Relaxed structures: Ta on In2AsP(110)

The contact is strained to fit the semiconductor's face, in one or more orientations, and the learned potential PET-MAD chose the terminations. DFT then relaxed each cell, with the semiconductor's middle held.

A periodic cell with two interfaces (As25In46P29Ta72), relaxed in r2SCAN:
172
Lattice="4.2479 6.001 0 -12.7437 6.001 0 -3.9855 -1.5839 38.201" pbc="T T T"
P -2.124 1.5 1.062
In -12.744 6.048 1.062
In -8.496 6.048 1.062
In -4.248 6.048 1.062
In 0 6.048 1.062
P -10.62 7.501 1.062
P -6.372 7.501 1.062
P -2.124 7.501 1.062
In -6.372 2.953 3.186
In -2.124 2.953 3.186
As -8.496 4.501 3.186
As -4.248 4.501 3.186
As 0 4.501 3.186
In -10.62 8.954 3.186
In -6.372 8.954 3.186
As -8.496 10.502 3.186
P -2.124 1.5 5.309
In -12.744 6.048 5.309
In -8.496 6.048 5.309
In -4.248 6.048 5.309
In 0 6.048 5.309
P -10.62 7.501 5.309
P -6.372 7.501 5.309
P -2.124 7.501 5.309
As -4.272 4.491 7.444
As -0.021 4.507 7.423
In -10.632 8.95 7.438
In -6.367 8.947 7.442
As -8.5 10.525 7.445
In -6.388 2.892 7.452
In -2.134 2.912 7.464
As -8.483 4.535 7.468
P -2.153 7.481 9.644
P -2.136 1.547 9.704
In -12.758 5.906 9.747
In -8.518 5.995 9.736
In -4.28 5.955 9.691
In -0.017 5.955 9.676
P -10.681 7.612 9.689
P -6.363 7.581 9.688
In -6.388 3.793 11.002
In -10.014 3.797 11.065
In 0.308 3.331 11.171
In -3.049 3.587 11.226
In -8.985 9.263 11.201
As -7.75 6.439 13.129
As -4.912 2.403 13.165
As -8.226 3.058 13.194
As 2.17 4.498 13.193
As -1.126 5.119 13.22
P -1.614 1.771 13.434
P -4.431 5.76 13.397
P -11.04 7.103 13.386
P -7.254 9.79 13.44
Ta 0.286 3.062 14.293
Ta -3.013 3.773 14.342
Ta -6.318 4.453 14.297
Ta -9.644 5.141 14.35
Ta -9.15 8.437 14.273
Ta -3.474 0.451 14.36
Ta -12.902 5.806 14.363
Ta -2.574 7.07 14.364
Ta -5.875 7.743 14.364
Ta -4.921 2.436 15.989
Ta -8.214 3.1 16.001
Ta -1.125 5.094 16.03
Ta -4.446 5.763 16.048
Ta -7.741 6.424 16
Ta -10.561 10.428 16.007
Ta -1.599 1.763 16.074
Ta -11.029 7.1 16.05
Ta -7.257 9.767 16.063
Ta -3.494 0.419 17.602
Ta 0.303 3.104 17.611
Ta -3.028 3.753 17.617
Ta -6.338 4.419 17.602
Ta -9.613 5.107 17.608
Ta -12.935 5.753 17.63
Ta -2.54 7.101 17.617
Ta -5.859 7.76 17.622
Ta -9.153 8.431 17.617
Ta -1.602 1.762 19.238
Ta -4.904 2.423 19.209
Ta -8.215 3.092 19.208
Ta -11.519 3.761 19.219
Ta -1.124 5.087 19.227
Ta -4.437 5.758 19.21
Ta -7.753 6.433 19.228
Ta -11.044 7.102 19.234
Ta -10.579 10.421 19.234
Ta -3.483 0.427 20.835
Ta -3.01 3.754 20.817
Ta -6.333 4.416 20.794
Ta -9.646 5.088 20.829
Ta -12.932 5.767 20.834
Ta -2.527 7.094 20.803
Ta -5.86 7.755 20.803
Ta -9.173 8.425 20.844
Ta 0.287 3.093 20.858
Ta -4.881 2.425 22.441
Ta -8.233 3.081 22.398
Ta -11.529 3.732 22.424
Ta -1.105 5.111 22.442
Ta -4.433 5.753 22.388
Ta -7.764 6.402 22.437
Ta -1.609 1.768 22.451
Ta -11.04 7.096 22.456
Ta -10.563 10.429 22.494
Ta -6.805 1.107 23.946
Ta -3.004 3.781 24.023
Ta -6.337 4.397 23.956
Ta -9.674 5.043 24.012
Ta -12.893 5.78 24.011
Ta -5.869 7.749 23.958
Ta 0.293 3.107 24.054
Ta -9.148 8.406 24.108
Ta -3.463 0.463 24.156
Ta -7.754 6.323 25.594
Ta -10.493 10.459 25.569
Ta -4.98 2.494 25.686
Ta -1.161 5.121 25.657
Ta -4.447 5.786 25.65
Ta -1.519 1.814 25.77
Ta -11.032 7.078 25.789
Ta -8.259 3.088 25.874
Ta -11.59 3.727 25.917
P -6.806 1.069 26.541
P -6.317 4.45 26.591
P -12.962 5.777 26.639
P -5.936 7.675 26.553
P -9.653 5.11 26.654
As -3.036 3.775 26.838
As -12.333 9.21 26.84
In -3.458 0.477 27.438
In -10.084 7.353 28.544
As -8.02 9.055 28.584
As -7.982 2.945 28.715
In -1.457 2.121 29.135
In -5.519 1.884 29.158
In -5.927 7.625 29.274
In -3.954 4.189 30.529
In 0.123 4.399 30.707
In -12.542 4.537 30.743
P -14.697 5.938 30.699
P -1.927 5.912 30.745
P -10.389 6.004 30.744
In -8.278 4.544 30.774
P -6.032 5.76 30.909
In -6.11 1.369 32.892
In -1.862 1.369 32.892
As -12.481 2.917 32.892
As -8.233 2.917 32.892
As -3.986 2.917 32.892
In -10.357 7.37 32.892
In -6.11 7.37 32.892
As -12.481 8.918 32.892
P -6.11 -0.083 35.016
In -12.481 4.464 35.016
In -8.233 4.464 35.016
In -3.986 4.464 35.016
In 0.262 4.464 35.016
P -14.605 5.918 35.016
P -10.357 5.918 35.016
P -6.11 5.918 35.016
In -6.11 1.369 37.139
In -1.862 1.369 37.139
As -12.481 2.917 37.139
As -8.233 2.917 37.139
As -3.986 2.917 37.139
In -10.357 7.37 37.139
In -6.11 7.37 37.139
As -12.481 8.918 37.139

A periodic cell with two interfaces (As23In43P23Ta73), relaxed in r2SCAN:
162
Lattice="8.4958 6.001 0 -8.4958 6.001 0 5.9454 1.6145 35.7137" pbc="T T T"
P 2.124 1.5 1.062
In -4.248 6.048 1.062
In 0 6.048 1.062
In 4.248 6.048 1.062
In 8.496 6.048 1.062
P -2.124 7.501 1.062
P 2.124 7.501 1.062
P 6.372 7.501 1.062
In -2.124 2.953 3.186
In 2.124 2.953 3.186
As -4.248 4.501 3.186
As 0 4.501 3.186
As 4.248 4.501 3.186
In -2.124 8.954 3.186
In 2.124 8.954 3.186
As 0 10.502 3.186
P 2.124 1.5 5.309
In -4.248 6.048 5.309
In 0 6.048 5.309
In 4.248 6.048 5.309
In 8.496 6.048 5.309
P -2.124 7.501 5.309
P 2.124 7.501 5.309
P 6.372 7.501 5.309
As -0.095 4.485 7.37
In 2.112 2.927 7.464
In -2.18 8.869 7.469
In 2.201 8.926 7.466
As -4.219 4.716 7.586
In 6.272 8.798 7.596
As -0.008 10.556 7.594
As 4.252 4.576 7.695
In -6.48 6.149 8.927
In 6.56 6.054 8.99
In -2.613 6.455 9.04
In 1.132 5.836 9.234
P 3.198 7.552 9.443
Ta 3.824 5.386 10.392
In 1.826 3.027 10.484
In 5.454 8.357 10.497
As 6.221 3.642 10.988
As -1.275 4.899 11.052
As 2.521 10.297 11.058
P 0.543 7.648 11.228
P 8.272 6.366 11.251
P -4.119 6.972 11.281
Ta 2.935 7.918 12.016
Ta 0.127 9.984 12.137
Ta -0.696 2.626 12.242
Ta 1.112 5.338 12.174
Ta 5.929 5.962 12.182
Ta -1.75 7.297 12.229
Ta 2.075 0.608 12.256
Ta 4.018 3.251 12.3
Ta -3.672 4.678 12.261
Ta 3.488 5.644 13.725
Ta 5.348 8.286 13.735
Ta 1.604 2.967 13.787
Ta -1.253 4.945 13.84
Ta 2.509 10.267 13.85
Ta 6.331 3.633 13.853
Ta 8.206 6.297 13.879
Ta -4.081 6.945 13.919
Ta 0.645 7.623 13.858
Ta 3.951 3.296 15.436
Ta 1.129 5.279 15.413
Ta 5.824 5.968 15.402
Ta -1.719 7.288 15.445
Ta 3.017 7.938 15.393
Ta 7.718 8.632 15.413
Ta 0.166 9.951 15.433
Ta 4.897 10.581 15.432
Ta 10.551 6.622 15.469
Ta 3.47 5.624 17.012
Ta 0.654 7.613 17.038
Ta 5.353 8.272 17.03
Ta 2.536 10.258 17.041
Ta 1.581 2.957 17.067
Ta 6.308 3.621 17.073
Ta -1.237 4.941 17.057
Ta 8.183 6.289 17.051
Ta -4.074 6.942 17.094
Ta 3.946 3.292 18.654
Ta 1.117 5.285 18.651
Ta 5.826 5.951 18.656
Ta 10.549 6.604 18.673
Ta -1.714 7.281 18.667
Ta 3.005 7.953 18.672
Ta 7.71 8.611 18.654
Ta 0.177 9.951 18.68
Ta 4.884 10.597 18.659
Ta 1.597 2.96 20.285
Ta 6.292 3.601 20.31
Ta -1.252 4.956 20.288
Ta 3.476 5.613 20.286
Ta 8.184 6.277 20.285
Ta -4.066 6.965 20.308
Ta 0.626 7.613 20.294
Ta 5.35 8.285 20.294
Ta 2.53 10.286 20.298
Ta 7.705 8.6 21.846
Ta 1.112 5.29 21.864
Ta 5.821 5.944 21.891
Ta 10.54 6.628 21.858
Ta 2.998 7.968 21.86
Ta 0.164 9.952 21.861
Ta 4.892 10.619 21.886
Ta 3.936 3.307 21.956
Ta -1.704 7.269 21.964
Ta -4.119 6.958 23.404
Ta 1.524 2.958 23.472
Ta 6.33 3.619 23.471
Ta -1.183 4.878 23.505
Ta 3.461 5.69 23.514
Ta 0.688 7.633 23.542
Ta 8.191 6.262 23.643
Ta 5.363 8.289 23.603
Ta 2.493 10.32 23.658
P 3.002 7.987 24.508
P 7.715 8.582 24.482
P 0.131 9.888 24.503
As 1.186 5.254 24.638
As 5.774 5.889 24.719
As 10.587 6.739 24.679
As 4.984 10.725 24.674
In -1.86 7.266 25.29
In 4.043 3.31 25.373
In 2.804 10.254 26.538
In 8.114 5.664 26.826
In -0.055 5.573 27.014
P 3.792 3.049 28.026
In 6.104 7.543 28.081
In 10.135 7.566 28.123
In -2.474 7.744 28.229
P -0.416 9.339 28.21
P 8.098 9.277 28.201
In 1.545 7.599 28.25
P 3.823 8.878 28.398
In 3.821 4.567 30.404
In 8.069 4.567 30.404
As 1.697 6.116 30.404
As 5.945 6.116 30.404
As 10.193 6.116 30.404
In 3.821 10.568 30.404
In 8.069 10.568 30.404
As 5.945 12.117 30.404
P 3.821 3.115 32.528
In -2.55 7.663 32.528
In 1.697 7.663 32.528
In 5.945 7.663 32.528
In 10.193 7.663 32.528
P -0.426 9.116 32.528
P 3.821 9.116 32.528
P 8.069 9.116 32.528
In 3.821 4.567 34.652
In 8.069 4.567 34.652
As 1.697 6.116 34.652
As 5.945 6.116 34.652
As 10.193 6.116 34.652
In 3.821 10.568 34.652
In 8.069 10.568 34.652
As 5.945 12.117 34.652
